Relaxed point defects in MgS (Fm-3m)

Each is one defect in a periodic cell, named by the atoms that it adds and removes. Nearby atoms may have rearranged, and its site needn't be the most stable one. Unless it was free, the lattice is the bulk crystal's, which may come from another functional.

P in place of one S atom (Mg64PS63, charge -1), relaxed in r2SCAN:
128
Lattice="-10.4061 0 10.4061 0 10.4061 10.4061 -10.4061 10.4061 0" pbc="T T T"
Mg -5.198 2.602 2.601
S -2.597 2.601 2.603
Mg -7.805 5.207 2.602
S -5.2 5.206 2.602
Mg -10.406 7.815 2.602
S -7.805 7.809 2.602
Mg -12.997 10.405 2.602
S -10.432 10.38 2.602
Mg -7.805 2.601 5.208
S -5.2 2.601 5.206
Mg -10.41 5.207 5.208
S -7.804 5.206 5.206
Mg -5.199 5.207 5.207
S -2.602 5.205 5.206
Mg -13.007 7.804 5.201
S -10.409 7.803 5.206
Mg -7.805 7.815 5.204
S -5.2 7.804 5.206
Mg -2.601 7.805 5.201
Mg -15.605 10.401 5.207
S -13.008 10.403 5.206
Mg -10.397 10.414 5.194
S -7.805 10.38 5.229
Mg -12.998 13.007 5.204
S -10.432 13.008 5.229
Mg -10.406 2.601 7.815
S -7.803 2.601 7.809
Mg -13.008 5.201 7.805
S -10.409 5.206 7.804
Mg -7.805 5.203 7.815
S -5.201 5.206 7.804
Mg -2.602 5.201 7.805
Mg -15.611 7.804 7.805
S -13.007 7.804 7.805
Mg -10.404 7.804 7.805
S -7.804 7.804 7.805
Mg -5.205 7.805 7.805
S -2.601 7.805 7.805
Mg -18.211 10.405 7.815
S -15.606 10.403 7.804
Mg -13.007 10.408 7.805
S -10.408 10.403 7.806
Mg -7.804 10.405 7.794
S -5.2 10.403 7.805
Mg -2.602 10.408 7.805
Mg -15.608 13.007 7.815
S -13.007 13.007 7.805
Mg -10.407 13.007 7.795
S -7.806 13.007 7.8
S -10.409 15.612 7.805
Mg -10.404 18.211 7.805
Mg -12.997 2.602 10.406
S -10.432 2.601 10.38
Mg -15.605 5.207 10.402
S -13.008 5.206 10.403
Mg -10.397 5.193 10.415
S -7.804 5.229 10.38
Mg -18.211 7.815 10.406
S -15.607 7.803 10.403
Mg -13.008 7.804 10.408
S -10.409 7.804 10.403
Mg -7.805 7.794 10.406
S -5.201 7.806 10.403
Mg -2.602 7.805 10.408
Mg -20.803 10.415 10.415
S -18.21 10.38 10.38
Mg -15.618 10.414 10.415
S -13.006 10.403 10.404
Mg -10.41 10.401 10.402
S -7.804 10.403 10.403
Mg -5.199 10.402 10.402
S -2.602 10.403 10.403
S -15.583 13.007 10.38
Mg -13.018 13.007 10.405
S -10.409 13.007 10.403
Mg -7.804 13.007 10.402
S -5.199 13.007 10.402
Mg -15.618 15.6 10.415
S -13.007 15.612 10.404
Mg -10.41 15.613 10.402
S -7.804 15.612 10.403
S -10.409 18.21 10.404
Mg -18.21 13.008 10.477
Mg -12.997 5.203 13.008
S -10.432 5.229 13.008
Mg -15.609 7.815 13.008
S -13.007 7.804 13.008
Mg -10.406 7.794 13.008
S -7.804 7.8 13.008
S -15.583 10.38 13.008
Mg -13.018 10.405 13.008
S -10.41 10.403 13.008
Mg -7.805 10.401 13.008
S -5.2 10.403 13.008
Mg -18.211 10.477 13.008
Mg -20.741 13.007 13.008
P -18.21 13.007 13.008
Mg -15.68 13.008 13.007
S -13.012 13.007 13.007
Mg -10.41 13.007 13.008
S -7.804 13.007 13.008
Mg -18.211 15.538 13.008
S -15.583 15.635 13.008
Mg -13.018 15.609 13.008
S -10.409 15.612 13.008
Mg -15.608 18.2 13.008
S -13.007 18.211 13.008
Mg -18.211 13.007 15.538
S -10.409 7.806 15.612
Mg -15.618 10.415 15.6
S -13.007 10.403 15.612
Mg -10.41 10.402 15.614
S -7.804 10.403 15.613
S -15.583 13.007 15.636
Mg -13.018 13.008 15.609
S -10.41 13.008 15.613
Mg -20.803 15.601 15.6
S -18.211 15.635 15.635
Mg -15.618 15.599 15.6
S -13.007 15.612 15.612
Mg -18.21 18.2 15.61
S -15.606 18.211 15.612
S -10.409 10.403 18.21
Mg -15.609 13.008 18.2
S -13.007 13.007 18.211
Mg -18.211 15.609 18.201
S -15.606 15.612 18.212
S -18.21 18.21 18.211

P in place of one S atom (Mg64PS63, atomic moments summing to 0.5 μB), relaxed in r2SCAN:
128
Lattice="-10.4061 0 10.4061 0 10.4061 10.4061 -10.4061 10.4061 0" pbc="T T T"
S -2.615 2.601 2.596
Mg -7.804 5.211 2.602
S -5.204 5.203 2.601
S -7.805 7.814 2.602
Mg -5.201 7.805 2.606
S -10.426 10.396 2.591
Mg -5.202 0.004 5.204
Mg -7.801 2.602 5.2
S -5.203 2.601 5.203
Mg -2.598 2.602 5.193
Mg -10.405 5.213 5.202
S -7.806 5.203 5.202
Mg -5.203 5.198 5.204
S -2.598 5.192 5.204
Mg -13.004 7.81 5.202
S -10.404 7.814 5.201
Mg -7.799 7.805 5.205
S -5.197 7.794 5.209
Mg -2.598 7.799 5.202
S -13.003 10.417 5.203
Mg -10.393 10.41 5.191
S -7.793 10.394 5.225
Mg -5.196 10.394 5.211
S -10.36 13.008 5.156
S -7.81 2.601 7.794
Mg -5.215 2.601 7.809
Mg -13.007 5.208 7.805
S -10.41 5.209 7.798
Mg -7.808 5.21 7.801
S -5.202 5.192 7.809
Mg -2.602 5.202 7.805
Mg -15.61 7.81 7.808
S -13.007 7.813 7.805
Mg -10.405 7.81 7.801
S -7.804 7.804 7.805
Mg -5.204 7.799 7.808
S -2.601 7.796 7.805
S -15.608 10.417 7.809
Mg -13.007 10.407 7.805
S -10.406 10.417 7.8
Mg -7.801 10.399 7.808
S -5.199 10.4 7.812
Mg -2.601 10.401 7.805
S -13.008 13.008 7.805
Mg -10.394 13.008 7.801
S -7.799 13.007 7.815
Mg -5.191 13.007 7.822
S -10.407 15.598 7.8
Mg -10.405 18.205 7.801
S -10.453 2.602 10.361
Mg -7.885 2.601 10.357
Mg -15.61 5.213 10.407
S -13.015 5.209 10.403
Mg -10.414 5.215 10.398
S -7.815 5.215 10.385
S -15.611 7.814 10.409
Mg -13.011 7.81 10.407
S -10.412 7.815 10.401
Mg -7.809 7.804 10.404
S -5.205 7.795 10.409
S -18.222 10.394 10.384
Mg -15.622 10.41 10.419
S -13.012 10.417 10.406
Mg -10.406 10.411 10.405
S -7.804 10.406 10.408
Mg -5.204 10.396 10.407
S -2.609 10.4 10.403
Mg -0.007 10.394 10.399
Mg -13.011 13.007 10.417
S -10.405 13.007 10.406
Mg -7.807 13.007 10.41
S -5.205 13.008 10.408
Mg -2.619 13.007 10.393
Mg -15.622 15.605 10.419
S -13.012 15.598 10.406
Mg -10.406 15.604 10.406
S -7.804 15.609 10.407
Mg -13.011 18.205 10.407
S -10.412 18.2 10.401
Mg -7.809 18.211 10.404
S -15.654 13.008 10.453
Mg -10.465 2.602 12.928
Mg -13.012 5.21 13.005
S -10.426 5.213 12.997
S -13.008 7.804 13.008
Mg -10.408 7.804 13.003
S -7.805 7.795 13.008
Mg -18.21 10.416 13.007
S -15.588 10.396 13.019
Mg -13.003 10.399 13.011
S -10.404 10.406 13.009
Mg -7.804 10.398 13.008
S -5.204 10.406 13.007
Mg -2.606 10.399 13.004
P -18.21 13.007 13.008
S -12.994 13.007 13.014
Mg -10.401 13.007 13.005
S -7.804 13.007 13.008
Mg -5.208 13.008 13.011
Mg -18.211 15.599 13.008
S -15.588 15.619 13.019
Mg -13.003 15.616 13.011
S -10.405 15.609 13.009
Mg -15.608 18.211 13.013
S -13.008 18.211 13.008
Mg -10.407 18.211 13.003
Mg -15.551 13.007 13.088
S -10.404 7.794 15.607
S -13 10.4 15.613
Mg -10.405 10.396 15.609
S -7.805 10.406 15.608
Mg -12.989 13.008 15.623
S -10.403 13.008 15.608
Mg -20.8 15.605 15.597
S -18.2 15.622 15.631
Mg -15.602 15.621 15.617
S -13 15.615 15.613
Mg -18.206 18.21 15.611
S -15.603 18.221 15.615
Mg -18.13 13.008 15.658
S -15.562 13.007 15.655
S -10.409 10.4 18.204
Mg -7.807 10.399 18.207
S -13.008 13.007 18.211
Mg -10.418 13.007 18.194
Mg -18.207 15.616 18.215
S -15.605 15.615 18.218
S -18.21 18.211 18.211

Ge in place of one S atom (GeMg27S26, charge +2, atomic moments summing to 1 μB), loosely relaxed in r2SCAN:
54
Lattice="-7.8046 0 7.8046 0 7.8046 7.8046 -7.8046 7.8046 0" pbc="T T T"
Mg -0.379 2.602 2.376
S -7.826 7.779 2.543
Mg -5.238 2.604 2.634
S -2.714 2.602 2.601
S -5.212 5.169 2.608
Mg -5.215 7.611 2.616
S -7.417 10.405 4.814
Mg -7.813 2.603 5.21
S -5.244 2.602 5.166
Mg -2.728 2.603 5.181
S -2.555 5.139 5.191
Mg -10.371 5.239 5.21
S -7.795 5.211 5.19
Mg -5.191 5.205 5.215
Mg -12.992 7.805 5.219
Mg -7.754 7.779 5.152
S -5.147 7.781 5.224
Mg -2.566 7.771 5.206
S -10.358 7.871 5.187
Mg -4.979 10.41 5.579
Mg -5.238 2.602 7.62
Mg -10.404 2.602 7.801
S -7.81 2.603 7.77
S -5.202 5.149 7.843
Mg -13 5.23 7.824
S -10.408 5.213 7.806
Mg -7.81 5.239 7.766
Mg -2.589 5.206 7.796
Mg -10.397 7.804 7.792
Mg -5.2 7.773 7.824
S -2.608 7.795 7.802
Mg -0.009 7.77 7.764
S -13.012 7.857 7.847
S -7.793 7.869 7.755
S -10.418 10.408 7.816
S -7.789 12.943 7.756
Mg -7.785 10.406 7.928
S -5.203 10.404 7.913
S -7.823 5.226 10.347
Mg -10.426 5.232 10.399
Mg -5.219 5.398 10.42
Mg -7.819 7.802 10.389
S -5.213 7.844 10.415
Mg -2.624 7.775 10.396
S -10.446 7.858 10.405
Mg -10.223 10.404 10.439
S -7.772 10.402 10.447
S -10.448 12.951 10.408
Mg -7.819 13.006 10.391
Ge -13.411 10.405 10.811
Mg -7.756 5.231 12.956
S -7.792 7.799 12.992
S -10.373 10.406 13.012
S -12.953 13.035 13.031

Ge in place of one S atom (GeMg27S26, charge +4), loosely relaxed in r2SCAN:
54
Lattice="-7.8046 0 7.8046 0 7.8046 7.8046 -7.8046 7.8046 0" pbc="T T T"
Mg -5.192 5.189 0.088
Mg -0.42 2.347 2.312
Mg -5.224 2.624 2.624
S -2.702 2.605 2.596
S -5.215 5.155 2.612
Mg -2.693 5.189 2.589
Mg -5.182 7.582 2.579
S -7.754 7.802 2.584
S -5.21 2.62 5.146
S -7.712 10.409 5.114
Mg -5.191 0.096 5.189
Mg -2.676 2.593 5.181
Mg -10.308 5.185 5.18
S -7.776 5.183 5.17
Mg -5.189 5.197 5.19
S -2.595 5.174 5.164
Mg -7.794 7.719 5.189
S -10.407 7.794 5.175
S -5.185 7.798 5.15
Mg -0.122 5.314 5.324
Mg -4.915 10.148 5.626
Mg -5.18 2.583 7.572
Mg -7.784 5.183 7.7
S -7.751 2.577 7.771
S -10.395 5.172 7.791
S -5.185 5.159 7.788
S -12.991 7.815 7.811
Mg -10.381 7.782 7.775
S -7.779 7.792 7.802
Mg -5.196 7.79 7.796
S -2.595 7.804 7.796
S -10.42 10.395 7.814
Mg -10.367 13.002 7.762
S -7.768 12.978 7.796
Mg -7.786 10.398 7.878
S -5.2 10.408 7.909
Mg -4.96 5.603 10.161
S -7.669 5.042 10.417
S -10.415 7.812 10.386
Mg -7.793 7.902 10.393
S -5.212 7.898 10.411
Mg -10.175 10.386 10.38
S -7.749 10.425 10.412
S -10.393 12.961 10.385
Mg -7.794 13.003 10.39
Mg -10.4 15.595 10.398
Ge -13.997 11.34 11.401
S -13.022 12.849 12.881
Mg -10.362 7.761 12.991
S -7.763 7.782 12.965
S -10.374 10.381 12.95
Mg -7.784 10.393 12.986
Mg -10.391 10.399 15.592
Mg -15.596 15.565 15.564

Ge in place of one S atom (GeMg27S26, charge +3, atomic moments summing to 0.5 μB), loosely relaxed in r2SCAN:
54
Lattice="-7.8046 0 7.8046 0 7.8046 7.8046 -7.8046 7.8046 0" pbc="T T T"
Mg -0.512 2.227 2.195
Mg -5.237 2.623 2.62
S -2.735 2.609 2.596
S -5.216 5.16 2.608
Mg -2.677 5.189 2.604
Mg -5.198 7.591 2.606
S -7.81 7.709 2.569
S -7.65 10.404 5.058
S -5.21 2.616 5.15
Mg -2.663 2.606 5.178
Mg -10.348 5.225 5.222
S -7.771 5.197 5.187
Mg -5.176 5.214 5.209
S -2.564 5.175 5.168
Mg -7.775 7.744 5.195
Mg -12.98 7.842 5.228
S -10.367 7.837 5.195
S -5.174 7.865 5.152
Mg -5.001 10.408 5.546
Mg -5.198 2.608 7.581
S -7.802 2.576 7.694
Mg -7.764 5.191 7.741
Mg -12.981 5.23 7.84
S -10.354 5.197 7.842
S -5.171 5.161 7.846
Mg -10.375 7.798 7.791
S -7.768 7.807 7.815
Mg -5.183 7.802 7.804
S -2.595 7.806 7.8
S -10.399 10.404 7.818
Mg -10.371 13.009 7.778
S -7.781 12.969 7.788
S -12.995 7.876 7.878
Mg -7.767 10.4 7.865
S -5.194 10.412 7.891
S -7.596 5.001 10.429
Mg -5.037 5.536 10.4
S -10.395 7.819 10.397
Mg -7.772 7.878 10.4
S -5.203 7.891 10.413
Mg -10.194 10.396 10.396
S -7.755 10.414 10.41
S -10.414 12.954 10.403
Mg -7.802 12.972 10.395
Mg -10.441 15.557 10.412
Ge -14.034 10.919 11.015
Mg -10.37 7.781 13.002
S -7.777 7.787 12.961
S -10.392 10.404 12.955
Mg -7.794 10.4 12.965
S -12.945 13.048 13.053
Mg -15.596 13.064 13.063
Mg -10.432 10.416 15.549
Mg -15.595 15.542 15.536

Ge in place of one S atom (GeMg64S63, charge -2), relaxed in r2SCAN:
128
Lattice="-10.4061 0 10.4061 0 10.4061 10.4061 -10.4061 10.4061 0" pbc="T T T"
Mg -5.191 2.601 2.601
S -2.598 2.601 2.602
Mg -7.804 5.215 2.601
S -5.203 5.202 2.601
Mg -10.411 7.812 2.602
S -7.804 7.807 2.601
S -10.472 10.339 2.602
Mg -12.999 10.4 2.601
Mg -7.804 2.601 5.215
S -5.203 2.601 5.202
Mg -10.413 5.209 5.21
S -7.804 5.202 5.202
Mg -5.196 5.21 5.209
S -2.608 5.209 5.21
S -10.413 7.797 5.21
Mg -7.804 7.812 5.208
S -5.196 7.799 5.209
Mg -15.602 10.399 5.209
S -13.014 10.399 5.21
Mg -10.386 10.425 5.183
Mg -13.001 13.007 5.207
S -7.805 10.34 5.268
S -10.474 13.007 5.271
Mg -10.412 2.601 7.814
S -7.804 2.601 7.807
S -10.412 5.209 7.799
Mg -7.804 5.208 7.813
S -5.195 5.209 7.798
S -13.007 7.803 7.805
Mg -10.403 7.803 7.805
S -7.804 7.804 7.804
Mg -5.206 7.805 7.804
S -2.601 7.805 7.804
Mg -18.21 10.4 7.812
S -15.602 10.399 7.798
Mg -13.007 10.408 7.804
S -10.413 10.399 7.811
Mg -7.804 10.4 7.796
S -5.196 10.399 7.81
Mg -15.604 13.007 7.811
S -13.007 13.007 7.804
Mg -10.41 13.007 7.798
S -7.805 13.007 7.802
Mg -13.007 15.607 7.804
S -10.413 15.615 7.811
S -10.469 2.601 10.342
S -7.803 5.268 10.34
S -18.209 10.339 10.34
S -15.541 13.007 10.338
Mg -12.997 2.601 10.4
Mg -15.601 5.209 10.399
S -13.013 5.209 10.4
Mg -10.384 5.181 10.428
Mg -18.21 7.812 10.401
S -15.601 7.797 10.399
Mg -13.007 7.803 10.409
S -10.412 7.809 10.4
Mg -7.804 7.795 10.401
S -5.195 7.811 10.399
Mg -20.791 10.427 10.427
Mg -15.629 10.425 10.426
S -13 10.399 10.399
Mg -10.412 10.398 10.4
S -7.804 10.406 10.406
Mg -5.195 10.399 10.399
S -2.607 10.399 10.399
Mg -13.014 13.007 10.402
S -10.405 13.007 10.406
Mg -7.804 13.007 10.394
S -5.203 13.007 10.406
Mg -15.629 15.589 10.426
S -13.001 15.615 10.399
Mg -10.412 15.616 10.399
S -7.804 15.608 10.406
Mg -13.007 18.211 10.409
S -10.412 18.205 10.399
Mg -18.207 13.007 10.486
Mg -12.999 5.208 13.008
S -10.471 5.268 13.009
Mg -15.603 7.812 13.007
S -13.007 7.804 13.008
Mg -10.411 7.796 13.008
S -7.804 7.801 13.008
S -15.543 10.34 13.006
Mg -13.015 10.4 13.007
S -10.405 10.406 13.007
Mg -7.804 10.394 13.007
S -5.203 10.406 13.008
Mg -18.211 10.486 13.006
Mg -20.731 13.007 13.012
Ge -18.21 13.007 13.007
Mg -15.689 13.008 13.004
S -13.01 13.007 13.007
Mg -10.418 13.007 13.008
S -7.804 13.007 13.008
Mg -18.21 15.528 13.008
Mg -13.015 15.614 13.007
S -10.405 15.608 13.008
S -15.542 15.675 13.006
Mg -15.604 18.202 13.007
S -13.007 18.21 13.007
Mg -18.214 13.007 15.528
Mg -13.007 7.805 15.606
S -10.413 7.811 15.616
Mg -15.63 10.427 15.587
S -13.002 10.399 15.615
Mg -10.413 10.399 15.616
S -7.804 10.406 15.609
Mg -13.017 13.007 15.615
S -10.405 13.007 15.609
Mg -20.792 15.589 15.589
Mg -15.63 15.587 15.588
S -13.001 15.615 15.616
Mg -18.211 18.202 15.614
S -15.602 18.216 15.615
Mg -13.007 18.21 15.606
S -15.545 13.007 15.673
S -18.211 15.675 15.675
Mg -13.007 10.41 18.21
S -10.412 10.399 18.205
Mg -15.602 13.007 18.201
S -13.007 13.007 18.211
Mg -18.21 15.614 18.202
S -15.602 15.615 18.216
Mg -13.007 15.605 18.211
Mg -20.809 18.211 18.211
S -18.21 18.21 18.211
Mg -15.612 18.21 18.21

Ge in place of one S atom (GeMg64S63, atomic moments summing to 1 μB), relaxed in r2SCAN:
128
Lattice="-10.4061 0 10.4061 0 10.4061 10.4061 -10.4061 10.4061 0" pbc="T T T"
Mg -5.206 2.601 2.605
S -2.617 2.603 2.595
S -5.202 5.199 2.601
S -7.802 7.761 2.604
Mg -5.186 7.79 2.607
Mg -7.782 10.256 2.625
S -10.399 10.399 2.593
Mg -5.201 0.006 5.205
Mg -7.801 2.601 5.201
S -5.202 2.602 5.204
Mg -10.408 5.212 5.201
S -7.805 5.198 5.204
Mg -5.198 5.196 5.208
S -2.596 5.196 5.201
Mg -13.005 7.809 5.204
S -10.404 7.811 5.197
Mg -7.799 7.79 5.22
S -5.197 7.788 5.209
Mg -2.596 7.798 5.205
S -13.005 10.411 5.2
Mg -10.394 10.421 5.193
S -7.79 10.369 5.225
Mg -5.189 10.395 5.217
Mg -12.995 13.007 5.203
S -10.385 13.008 5.181
Mg -7.712 12.982 5.286
S -7.811 2.603 7.79
S -10.409 5.214 7.793
Mg -7.808 5.215 7.799
S -5.204 5.196 7.81
Mg -15.608 7.81 7.807
S -13.009 7.811 7.803
Mg -10.408 7.811 7.799
S -7.805 7.805 7.805
Mg -5.202 7.798 7.81
S -2.6 7.798 7.806
Mg -0.001 7.8 7.801
S -15.612 10.411 7.808
Mg -13.008 10.408 7.804
S -10.405 10.413 7.799
Mg -7.801 10.394 7.81
S -5.2 10.395 7.816
Mg -2.599 10.404 7.807
Mg -15.61 13.007 7.818
S -13.008 13.008 7.805
Mg -10.405 13.008 7.791
S -7.798 13.006 7.819
Mg -5.181 13.006 7.827
Mg -13.007 15.607 7.805
S -10.403 15.604 7.801
S -10.483 2.607 10.33
Mg -7.897 2.627 10.323
Mg -15.611 5.212 10.404
S -13.02 5.214 10.403
Mg -10.42 5.214 10.392
S -7.819 5.241 10.384
S -15.615 7.812 10.409
Mg -13.013 7.811 10.405
S -10.413 7.821 10.4
Mg -7.81 7.819 10.389
S -5.206 7.798 10.412
Mg -2.605 7.8 10.405
S -18.22 10.398 10.413
Mg -15.62 10.421 10.418
S -13.013 10.413 10.408
Mg -10.412 10.414 10.401
S -7.805 10.411 10.405
Mg -5.201 10.397 10.408
S -2.606 10.397 10.409
Mg -0.005 10.405 10.401
S -15.63 13.008 10.428
Mg -13.021 13.008 10.407
S -10.408 13.007 10.405
Mg -7.809 13.008 10.408
S -5.206 13.008 10.409
Mg -2.624 13.009 10.384
Mg -15.621 15.595 10.417
S -13.011 15.604 10.409
Mg -10.408 15.603 10.404
S -7.804 15.606 10.404
S -10.408 18.2 10.404
Mg -7.809 18.206 10.396
Mg -10.492 2.627 12.915
Mg -13.014 5.215 13.004
S -10.427 5.239 12.993
Mg -7.827 5.353 12.984
S -13.008 7.805 13.008
Mg -10.423 7.819 13.002
S -7.807 7.849 13.005
S -15.588 10.37 13.022
Mg -13.002 10.395 13.011
S -10.407 10.411 13.007
Mg -7.804 10.425 13.008
S -5.202 10.409 13.007
Ge -18.211 13.008 13.008
S -12.992 13.006 13.015
Mg -10.404 13.008 13.004
S -7.805 13.008 13.008
S -15.616 15.616 13.016
Mg -13.009 15.615 13.009
S -10.408 15.606 13.008
Mg -7.805 15.59 13.007
Mg -15.599 18.216 13.012
S -13.008 18.211 13.008
Mg -10.416 18.206 13.004
Mg -13.006 20.807 13.006
Mg -15.523 12.983 13.1
S -10.4 7.798 15.606
S -12.996 10.395 15.612
Mg -10.404 10.397 15.611
S -7.805 10.409 15.611
Mg -12.985 13.006 15.632
S -10.403 13.008 15.606
Mg -20.801 15.595 15.597
S -18.202 15.617 15.602
Mg -15.605 15.61 15.614
S -13.003 15.618 15.606
Mg -18.207 18.215 15.62
S -15.607 18.222 15.611
S -15.532 13.002 15.685
S -10.403 10.397 18.207
S -13.008 13.008 18.211
Mg -10.428 13.009 18.188
Mg -18.21 15.615 18.208
S -15.612 15.618 18.215
Mg -13.01 15.611 18.208
S -18.211 18.211 18.211
Mg -18.212 20.807 18.213

Ge in place of one S atom (GeMg64S63, charge -1, atomic moments summing to 0.5 μB), relaxed in r2SCAN:
128
Lattice="-10.4061 0 10.4061 0 10.4061 10.4061 -10.4061 10.4061 0" pbc="T T T"
Mg -10.403 10.404 0.003
Mg -5.204 2.602 2.605
S -2.609 2.601 2.593
Mg -7.805 5.21 2.602
S -5.203 5.206 2.603
S -7.805 7.81 2.601
S -10.453 10.371 2.591
Mg -7.801 2.602 5.203
S -5.201 2.601 5.205
Mg -10.409 5.213 5.206
S -7.803 5.206 5.203
Mg -5.194 5.203 5.213
S -2.596 5.197 5.206
Mg -13.002 7.809 5.204
S -10.405 7.808 5.202
Mg -7.8 7.813 5.21
S -5.195 7.796 5.211
Mg -2.597 7.8 5.203
Mg -15.6 10.406 5.213
S -13.002 10.412 5.205
Mg -10.383 10.42 5.181
S -7.794 10.37 5.249
Mg -5.207 10.404 5.2
Mg -12.987 13.008 5.197
S -10.386 13.008 5.182
S -7.813 2.601 7.798
Mg -13.007 5.206 7.805
S -10.411 5.211 7.8
Mg -7.807 5.212 7.808
S -5.201 5.197 7.811
Mg -2.602 5.202 7.805
Mg -15.609 7.809 7.81
S -13.008 7.81 7.805
Mg -10.406 7.81 7.799
S -7.805 7.805 7.805
Mg -5.203 7.799 7.81
S -2.602 7.799 7.805
Mg -0.001 7.8 7.8
S -15.607 10.412 7.81
Mg -13.008 10.406 7.805
S -10.409 10.412 7.799
Mg -7.803 10.397 7.801
S -5.198 10.398 7.811
Mg -2.602 10.403 7.805
Mg -15.616 13.007 7.826
S -13.008 13.008 7.805
Mg -10.4 13.008 7.784
S -7.797 13.008 7.811
Mg -5.187 13.007 7.825
S -10.409 15.603 7.799
S -10.485 2.601 10.328
Mg -7.902 2.599 10.388
Mg -15.606 5.213 10.403
S -13.013 5.211 10.401
Mg -10.402 5.205 10.41
S -7.815 5.24 10.36
S -15.61 7.807 10.407
Mg -13.013 7.809 10.406
S -10.415 7.813 10.398
Mg -7.81 7.796 10.4
S -5.204 7.801 10.407
Mg -2.607 7.8 10.406
S -18.221 10.367 10.357
Mg -15.632 10.419 10.429
S -13.013 10.412 10.403
Mg -10.416 10.406 10.397
S -7.807 10.403 10.406
Mg -5.201 10.397 10.404
S -2.608 10.398 10.401
S -15.63 13.007 10.428
Mg -13.028 13.007 10.412
S -10.408 13.007 10.404
Mg -7.808 13.007 10.406
S -5.208 13.008 10.411
Mg -2.622 13.008 10.39
Mg -15.633 15.596 10.429
S -13.014 15.603 10.404
Mg -10.416 15.609 10.397
S -7.807 15.612 10.406
S -10.415 18.201 10.398
Mg -10.428 2.603 12.911
Mg -13.006 5.212 13.006
S -10.455 5.24 12.998
Mg -15.603 7.813 13.012
S -13.008 7.805 13.008
Mg -10.413 7.796 13.003
S -7.805 7.799 13.008
Mg -18.209 10.423 13.006
S -15.561 10.369 13.018
Mg -13.01 10.397 13.009
S -10.406 10.403 13.005
Mg -7.805 10.399 13.007
S -5.204 10.403 13.01
Ge -18.211 13.008 13.008
S -13 13.007 13.016
Mg -10.406 13.008 13.004
S -7.805 13.008 13.008
Mg -18.213 15.592 13.01
S -15.562 15.645 13.018
Mg -13.01 15.618 13.01
S -10.406 15.612 13.006
Mg -15.603 18.202 13.013
S -13.008 18.211 13.008
Mg -10.412 18.219 13.003
Mg -13.005 20.803 13.006
Mg -15.588 13.006 13.105
S -10.405 7.802 15.608
S -13.002 10.398 15.614
Mg -10.409 10.397 15.612
S -7.802 10.403 15.609
Mg -18.114 13.01 15.628
Mg -12.987 13.008 15.626
S -10.401 13.008 15.604
Mg -20.79 15.597 15.587
Mg -15.613 15.611 15.606
S -13.003 15.617 15.615
Mg -18.206 18.203 15.616
S -15.601 18.219 15.618
S -15.53 13.008 15.687
S -18.201 15.648 15.658
S -10.412 10.398 18.205
S -13.008 13.008 18.211
Mg -10.422 13.008 18.19
Mg -18.209 15.618 18.209
S -15.604 15.617 18.216
S -18.211 18.211 18.211
Mg -18.213 20.803 18.213
Mg -18.216 18.219 20.806
